Relaxed structures: Zn0.3125Cd0.6875Se/Cd0.75Mg0.25S0.8125Se0.125Te0.0625 on InP(001)

Each layer is strained to the substrate's lattice, and an alloy is one quasirandom cell.

Bulk Cd0.75Mg0.25S0.8125Se0.125Te0.0625, strained in its (001) plane (12 Cd, 4 Mg, 13 S, 2 Se and 1 Te atoms), relaxed in r2SCAN+rVV10:
32
Lattice="8.3226 0 0 0 8.3226 0 0 0 11.7489" pbc="T T T"
Cd 0.024 8.305 0.608
Cd 8.3 4.185 0.675
Cd 4.131 8.261 0.715
Cd 4.185 4.227 0.771
S 2.046 4.204 2.15
S 6.28 4.276 2.221
Se 6.278 8.223 2.234
S 2.041 8.257 2.156
Cd 1.948 2.068 3.528
Cd 6.363 2.146 3.582
Cd 2.085 6.226 3.721
Mg 6.242 6.176 3.776
S 8.277 6.233 5.132
S 0.009 2.088 5.176
Te 4.14 2.132 5.209
S 4.209 6.166 5.175
Cd 8.29 4.178 6.632
Cd 8.295 8.305 6.61
Cd 4.201 8.173 6.75
Mg 4.177 4.34 6.801
S 2.087 4.202 8.049
S 2.045 8.283 8.096
S 6.223 4.198 8.16
S 6.291 8.298 8.208
Cd 2.037 2.096 9.478
Mg 6.3 2.096 9.476
Mg 6.258 6.24 9.548
Cd 2.075 6.225 9.58
S 8.27 2.103 10.942
S 4.223 6.228 10.937
S 8.266 6.222 10.924
Se 4.214 2.097 10.964

A superlattice of the two layers (34 Cd, 5 Mg, 19 S, 27 Se, 2 Te and 9 Zn atoms), relaxed in r2SCAN:
96
Lattice="8.3226 0 0 0 8.3226 0 0 0 35.8651" pbc="T T T"
Zn 8.285 0.004 0.674
Zn 8.292 4.147 0.684
Cd 4.186 4.324 0.814
Zn 4.196 8.19 0.763
Se 2.058 8.264 2.002
Se 6.262 0.052 2.143
Se 1.934 4.189 2.128
Se 6.379 4.079 2.245
Cd 2.074 2.029 3.611
Zn 6.264 2.044 3.629
Cd 2.021 6.273 3.71
Cd 6.29 6.259 3.742
Se 8.227 2.049 5.121
Se 4.266 2.069 5.087
Se 4.135 6.23 5.27
Se 0.017 6.228 5.374
Cd 0.015 0.066 6.843
Cd 4.131 0.051 6.801
Cd 0.019 4.053 6.846
Cd 4.135 4.088 6.809
Se 6.23 0.003 8.376
Se 6.23 4.147 8.402
Se 2.075 0.112 8.475
Se 2.086 4.021 8.503
Zn 2.056 2.05 9.983
Cd 6.269 2.061 9.991
Cd 2.053 6.242 9.97
Cd 6.272 6.252 9.972
Se 4.054 1.965 11.402
Se 0.106 2.074 11.501
Se 4.173 6.346 11.541
Se 8.312 6.233 11.639
Zn 0.01 0.035 12.921
Zn 4.167 0.044 12.916
Cd 4.178 4.107 12.92
Zn 8.322 4.111 12.922
Se 2.092 0.027 14.248
Se 6.246 0.141 14.289
Se 1.976 4.133 14.337
Se 6.357 4.022 14.399
Cd 2.088 6.265 15.84
Cd 6.242 6.276 15.785
Zn 6.274 2.05 15.874
Cd 2.081 2.057 15.935
Se 4.3 2.087 17.362
Se 8.21 2.065 17.398
Se 4.176 6.228 17.419
Se 8.314 6.247 17.397
Cd 4.146 0.014 18.994
Cd 4.199 4.143 19.039
Cd 8.294 4.177 18.995
Cd 0.02 8.3 19
S 2.066 4.174 20.449
S 6.267 4.254 20.535
S 2.079 8.284 20.485
Se 6.248 8.221 20.577
Cd 1.953 2.075 21.885
Cd 6.362 2.141 21.93
Cd 2.103 6.217 22.012
Mg 6.232 6.154 22.084
S 8.281 6.232 23.425
S 0.007 2.088 23.521
S 4.214 6.17 23.495
Te 4.145 2.149 23.561
Cd 8.29 8.29 24.938
Cd 8.294 4.196 24.957
Mg 4.183 4.364 25.13
Cd 4.201 8.173 25.074
S 2.097 4.216 26.369
S 2.045 8.289 26.424
S 6.22 4.213 26.485
S 6.287 8.296 26.544
Cd 2.053 2.111 27.801
Mg 6.293 2.109 27.79
Cd 2.089 6.231 27.907
Mg 6.242 6.239 27.885
S 8.268 2.135 29.243
S 8.263 6.217 29.226
Se 4.221 2.117 29.307
S 4.223 6.235 29.289
Cd 0.023 8.319 30.62
Cd 8.297 4.203 30.754
Cd 4.127 8.278 30.815
Cd 4.174 4.239 30.887
S 2.003 8.27 32.208
S 2.023 4.241 32.265
S 6.289 4.293 32.326
Se 6.316 8.227 32.28
Cd 1.878 2.076 33.594
Cd 6.42 2.14 33.65
Cd 2.014 6.28 33.836
Mg 6.285 6.212 33.853
Te 4.137 2.009 35.173
S 4.216 6.364 35.174
S 0.001 2.086 35.333
S 8.247 6.23 35.335
